Relaxed surfaces of V2O5 (C2/m)

Miller indices refer to the conventional cell with roughly a = 15.2 Å, b = 3.6 Å, c = 10.0 Å, beta = 109.8°. A slab's termination, or an adsorbate's site, needn't be the most stable one. Unless it was free, the lattice is the bulk crystal's, which may come from another functional.

A (201) slab with H added as an adsorbate (1 H, 60 O and 24 V atoms, net moment 1 μB), relaxed in r2SCAN+rVV10 with the first 26 atoms held:
85
Lattice="7.1285 0 0 -1.7821 14.6268 0 0 0 24.3442" pbc="T T F"
O 3.564 0.515 5.75
O -0.008 0.522 5.758
O -0.005 13.47 6.729
O 3.561 13.482 6.758
V 1.775 14.036 6.856
V 5.343 14.038 6.859
O 1.789 5.359 7.012
O 5.336 5.361 7.011
O 1.78 11.956 6.98
O 5.341 11.954 6.981
O -0.002 9.881 7.342
O 3.561 9.884 7.353
V -0.005 11.662 7.535
V 3.56 11.664 7.545
O 1.775 2.569 7.937
O 5.349 2.572 7.933
O 1.78 7.993 8.122
O 5.342 7.993 8.122
V 1.782 6.045 8.409
V 5.344 6.046 8.408
O 0.015 0.119 8.459
O 3.542 0.121 8.455
V -0.003 8.52 8.479
V 3.561 8.519 8.488
O -0.003 6.52 8.698
O 3.561 6.521 8.714
O -0.007 11.952 9.07
O 3.562 11.951 9.08
V 1.781 2.815 9.476
V 5.343 2.815 9.473
O 1.771 4.665 9.623
O 5.35 4.665 9.622
O -0.002 9.142 9.903
O 3.561 9.14 9.912
O -0.004 2.609 9.986
O 3.562 2.623 9.965
V -0.002 0.372 10.228
V 3.559 0.361 10.228
O 1.778 0.926 10.21
O 5.344 0.918 10.194
O 1.776 13.551 10.876
O 5.347 13.579 10.931
O 1.768 6.885 10.952
O 5.354 6.884 10.953
O -0.003 4.892 11.639
O 3.561 4.909 11.626
V 1.777 5.452 11.609
V 5.345 5.451 11.611
O 1.784 3.201 11.843
O 5.339 3.202 11.845
O -0.004 11.297 11.923
O 3.561 11.293 11.922
O -0.007 1.166 12.216
O 3.564 1.158 12.188
V 3.561 3.007 12.35
V -0.003 2.991 12.351
O -0.009 8.492 12.763
O 3.567 8.487 12.764
O 0.004 13.921 13.09
O 3.553 13.915 13.079
V 0.009 11.922 13.345
V 3.548 11.919 13.343
O 1.779 5.697 13.386
O 5.343 5.694 13.389
V 1.781 14.388 13.391
V 5.342 14.363 13.384
O 1.779 12.43 13.713
O 5.342 12.477 13.705
O 0.002 3.164 13.923
O 3.56 3.232 13.895
V -0.005 8.781 14.297
V 3.563 8.779 14.298
O -0.034 10.566 14.487
O 3.591 10.564 14.486
O 3.571 0.468 14.783
O 1.779 8.502 14.849
O -0.016 0.585 14.865
H 0.008 1.566 14.925
O 5.343 8.485 14.862
V 1.779 6.405 14.979
V 5.343 6.406 14.981
O -0.001 6.973 15.099
O 3.559 6.972 15.103
O 1.775 5.288 16.077
O 5.348 5.296 16.086

A (201) slab with H added as an adsorbate (1 H, 60 O and 24 V atoms, net moment 1 μB), relaxed in r2SCAN+rVV10 with the first 26 atoms held:
85
Lattice="7.1285 0 0 -1.7821 14.6268 0 0 0 24.3442" pbc="T T F"
O 3.564 0.515 5.75
O -0.008 0.522 5.758
O -0.005 13.47 6.729
O 3.561 13.482 6.758
V 1.775 14.036 6.856
V 5.343 14.038 6.859
O 1.789 5.359 7.012
O 5.336 5.361 7.011
O 1.78 11.956 6.98
O 5.341 11.954 6.981
O -0.002 9.881 7.342
O 3.561 9.884 7.353
V -0.005 11.662 7.535
V 3.56 11.664 7.545
O 1.775 2.569 7.937
O 5.349 2.572 7.933
O 1.78 7.993 8.122
O 5.342 7.993 8.122
V 1.782 6.045 8.409
V 5.344 6.046 8.408
O 0.015 0.119 8.459
O 3.542 0.121 8.455
V -0.003 8.52 8.479
V 3.561 8.519 8.488
O -0.003 6.52 8.698
O 3.561 6.521 8.714
O -0.005 11.95 9.07
O 3.559 11.949 9.08
V 1.781 2.811 9.475
V 5.342 2.795 9.476
O 1.785 4.661 9.63
O 5.337 4.681 9.651
O -0.004 9.144 9.901
O 3.562 9.144 9.909
O -0.004 2.626 9.985
O 3.564 2.627 9.975
V 0.002 0.351 10.229
V 3.558 0.351 10.229
O 1.779 0.919 10.213
O 5.343 0.915 10.188
O 1.78 13.543 10.876
O 5.343 13.543 10.876
O 1.774 6.894 10.967
O 5.346 6.908 11.1
V 5.345 5.397 11.534
V 1.78 5.446 11.595
O 0.007 4.862 11.668
O 3.555 4.885 11.708
O 1.781 3.149 11.874
O 5.345 3.163 11.854
O -0.015 11.33 11.946
O 3.571 11.339 11.941
O -0.009 1.142 12.197
O 3.567 1.145 12.2
V 0.009 2.993 12.34
V 3.562 3.007 12.374
O -0.039 8.577 12.748
O 3.583 8.586 12.729
O -0.005 13.945 13.132
O 3.561 13.946 13.141
O 1.742 5.663 13.425
V -0.006 11.958 13.367
V 3.562 11.96 13.365
V 1.777 14.418 13.433
V 5.343 14.417 13.438
O 5.399 5.436 13.62
O 1.777 12.473 13.727
O 5.342 12.483 13.741
O -0.057 3.242 13.895
O 3.589 3.211 13.922
H 5.797 4.591 13.921
V -0.002 8.832 14.286
V 3.547 8.83 14.269
O -0.023 10.604 14.515
O 3.572 10.6 14.505
O 0.001 0.498 14.826
O 3.555 0.483 14.828
O 1.778 8.541 14.811
V 1.762 6.436 14.948
O 5.33 8.531 14.892
O -0.014 7.026 15.041
O 3.559 6.99 14.98
V 5.33 6.537 15.1
O 1.762 5.363 16.092
O 5.349 5.662 16.39

A (201) slab with H added as an adsorbate (1 H, 60 O and 24 V atoms, net moment 1 μB), relaxed in r2SCAN+rVV10 with the first 26 atoms held:
85
Lattice="7.1285 0 0 -1.7821 14.6268 0 0 0 24.3442" pbc="T T F"
O 3.564 0.515 5.75
O -0.008 0.522 5.758
O -0.005 13.47 6.729
O 3.561 13.482 6.758
V 1.775 14.036 6.856
V 5.343 14.038 6.859
O 1.789 5.359 7.012
O 5.336 5.361 7.011
O 1.78 11.956 6.98
O 5.341 11.954 6.981
O -0.002 9.881 7.342
O 3.561 9.884 7.353
V -0.005 11.662 7.535
V 3.56 11.664 7.545
O 1.775 2.569 7.937
O 5.349 2.572 7.933
O 1.78 7.993 8.122
O 5.342 7.993 8.122
V 1.782 6.045 8.409
V 5.344 6.046 8.408
O 0.015 0.119 8.459
O 3.542 0.121 8.455
V -0.003 8.52 8.479
V 3.561 8.519 8.488
O -0.003 6.52 8.698
O 3.561 6.521 8.714
O -0.003 11.948 9.07
O 3.558 11.947 9.081
V 1.789 2.806 9.478
V 5.335 2.806 9.475
O 1.77 4.661 9.619
O 5.351 4.661 9.618
O 3.562 2.624 9.943
O -0.002 9.141 9.903
O 3.561 9.138 9.913
O -0.004 2.63 10.053
V -0.002 0.335 10.235
V 3.559 0.338 10.236
O 1.778 0.912 10.202
O 5.343 0.905 10.185
O 1.778 13.523 10.866
O 5.344 13.523 10.872
O 1.77 6.896 10.95
O 5.352 6.895 10.951
O -0.003 4.88 11.613
O 3.561 4.926 11.609
V 1.791 5.463 11.605
V 5.331 5.461 11.604
O 1.806 3.188 11.814
O 5.316 3.189 11.814
O -0.019 11.309 11.947
O 3.575 11.307 11.946
O -0.006 1.126 12.184
O 3.564 1.136 12.183
V -0.004 3.039 12.23
V 3.561 3.012 12.336
O -0.01 8.506 12.772
O 3.569 8.503 12.77
O -0.004 13.921 13.121
O 3.559 13.919 13.122
O 1.765 5.689 13.374
O 5.358 5.687 13.373
V -0.007 11.934 13.369
V 3.563 11.933 13.368
V 1.777 14.403 13.41
V 5.341 14.419 13.394
O 1.778 12.448 13.724
O 5.342 12.47 13.738
O -0.003 3.111 13.93
O 3.56 3.232 13.883
V -0.005 8.787 14.309
V 3.564 8.786 14.307
O -0.013 10.561 14.508
O 3.569 10.558 14.505
H -0.012 2.374 14.581
O 3.559 0.488 14.799
O -0.008 0.575 14.768
O 1.781 8.48 14.865
O 5.342 8.478 14.875
V 1.779 6.405 14.974
V 5.345 6.4 14.974
O -0.003 6.962 15.087
O 3.562 6.952 15.082
O 1.77 5.29 16.074
O 5.354 5.284 16.074

A (201) slab with H added as an adsorbate (1 H, 60 O and 24 V atoms, net moment 1 μB), relaxed in r2SCAN+rVV10 with the first 26 atoms held:
85
Lattice="7.1285 0 0 -1.7821 14.6268 0 0 0 24.3442" pbc="T T F"
O 3.564 0.515 5.75
O -0.008 0.522 5.758
O -0.005 13.47 6.729
O 3.561 13.482 6.758
V 1.775 14.036 6.856
V 5.343 14.038 6.859
O 1.789 5.359 7.012
O 5.336 5.361 7.011
O 1.78 11.956 6.98
O 5.341 11.954 6.981
O -0.002 9.881 7.342
O 3.561 9.884 7.353
V -0.005 11.662 7.535
V 3.56 11.664 7.545
O 1.775 2.569 7.937
O 5.349 2.572 7.933
O 1.78 7.993 8.122
O 5.342 7.993 8.122
V 1.782 6.045 8.409
V 5.344 6.046 8.408
O 0.015 0.119 8.459
O 3.542 0.121 8.455
V -0.003 8.52 8.479
V 3.561 8.519 8.488
O -0.003 6.52 8.698
O 3.561 6.521 8.714
O 3.559 11.95 9.08
O -0.005 11.951 9.07
V 1.779 2.791 9.479
V 5.344 2.81 9.472
O 1.777 4.659 9.628
O 5.345 4.657 9.63
O -0.002 9.145 9.901
O 3.56 9.144 9.91
O -0.005 2.619 9.987
O 3.563 2.62 9.981
V -0.005 0.361 10.231
V 3.562 0.361 10.228
O 1.779 0.92 10.214
O 5.343 0.917 10.203
O 1.775 6.911 10.912
O 5.346 6.887 10.933
O 1.782 13.556 10.888
O 5.34 13.556 10.892
V 1.778 5.442 11.481
V 5.343 5.448 11.581
O -0.008 4.891 11.689
O 3.564 4.892 11.687
O 1.779 3.179 11.862
O 5.343 3.172 11.909
O -0.004 11.292 11.925
O 3.561 11.295 11.928
O -0.002 1.153 12.221
O 3.559 1.154 12.217
V 0.004 3.027 12.388
V 3.557 3.028 12.388
O -0.072 8.463 12.763
O 3.629 8.463 12.764
O -0.005 13.902 13.122
O 3.561 13.906 13.134
O 5.342 5.706 13.421
O 1.779 5.785 13.431
V -0.002 11.909 13.35
V 3.559 11.911 13.353
V 1.776 14.397 13.411
V 5.344 14.394 13.414
O 1.778 12.438 13.71
O 5.343 12.428 13.718
O 0.061 3.247 13.938
O 3.5 3.248 13.937
V -0.033 8.755 14.295
V 3.59 8.756 14.296
O 0.021 10.529 14.482
O 3.536 10.529 14.484
O 0.006 0.45 14.815
O 3.55 0.453 14.813
O 1.778 8.42 14.796
V 1.779 6.429 14.923
O 5.342 8.473 14.89
V 5.343 6.362 14.99
O 0.013 6.948 15.128
O 3.543 6.948 15.132
H 1.752 4.212 15.794
O 1.773 5.138 16.085
O 5.345 5.208 16.058

A (201) slab (60 O and 24 V atoms), relaxed in r2SCAN+rVV10 with the first 26 atoms held:
84
Lattice="7.1285 0 0 -1.7821 14.6268 0 0 0 24.3442" pbc="T T F"
O 3.564 0.515 5.75
O -0.008 0.522 5.758
O -0.005 13.47 6.729
O 3.561 13.482 6.758
V 1.775 14.036 6.856
V 5.343 14.038 6.859
O 1.789 5.359 7.012
O 5.336 5.361 7.011
O 1.78 11.956 6.98
O 5.341 11.954 6.981
O -0.002 9.881 7.342
O 3.561 9.884 7.353
V -0.005 11.662 7.535
V 3.56 11.664 7.545
O 1.775 2.569 7.937
O 5.349 2.572 7.933
O 1.78 7.993 8.122
O 5.342 7.993 8.122
V 1.782 6.045 8.409
V 5.344 6.046 8.408
O 0.015 0.119 8.459
O 3.542 0.121 8.455
V -0.003 8.52 8.479
V 3.561 8.519 8.488
O -0.003 6.52 8.698
O 3.561 6.521 8.714
O 3.559 11.949 9.08
O -0.005 11.95 9.07
V 1.779 2.815 9.475
V 5.344 2.815 9.472
O 1.777 4.664 9.624
O 5.345 4.665 9.623
O -0.002 9.141 9.903
O 3.561 9.14 9.912
O -0.004 2.618 9.98
O 3.562 2.619 9.975
V -0.002 0.363 10.229
V 3.559 0.363 10.225
O 1.779 0.927 10.218
O 5.343 0.92 10.201
O 5.346 6.892 10.95
O 1.778 13.56 10.887
O 5.344 13.56 10.89
O 1.776 6.892 10.952
O -0.003 4.9 11.629
O 3.56 4.9 11.626
V 1.778 5.461 11.612
V 5.343 5.461 11.61
O 1.779 3.205 11.861
O 5.343 3.206 11.858
O -0.003 11.315 11.943
O 3.561 11.314 11.944
O -0.007 1.159 12.217
O 3.564 1.16 12.216
V -0.004 3.009 12.364
V 3.561 3.009 12.363
O -0.003 8.507 12.768
O 3.561 8.507 12.769
O -0.003 13.933 13.138
O 3.561 13.932 13.14
O 1.78 5.702 13.382
O 5.342 5.704 13.379
V -0.003 11.934 13.368
V 3.561 11.934 13.369
V 1.779 14.408 13.434
V 5.343 14.408 13.435
O 1.778 12.462 13.73
O 5.343 12.462 13.731
O -0.004 3.257 13.902
O 3.562 3.257 13.902
V -0.003 8.789 14.304
V 3.561 8.789 14.305
O -0.003 10.569 14.501
O 3.56 10.569 14.503
O -0.003 0.47 14.831
O 3.56 0.471 14.829
O 1.779 8.494 14.864
O 5.343 8.496 14.862
V 1.779 6.413 14.981
V 5.343 6.413 14.98
O -0.004 6.974 15.093
O 3.562 6.975 15.095
O 1.779 5.306 16.085
O 5.343 5.302 16.082
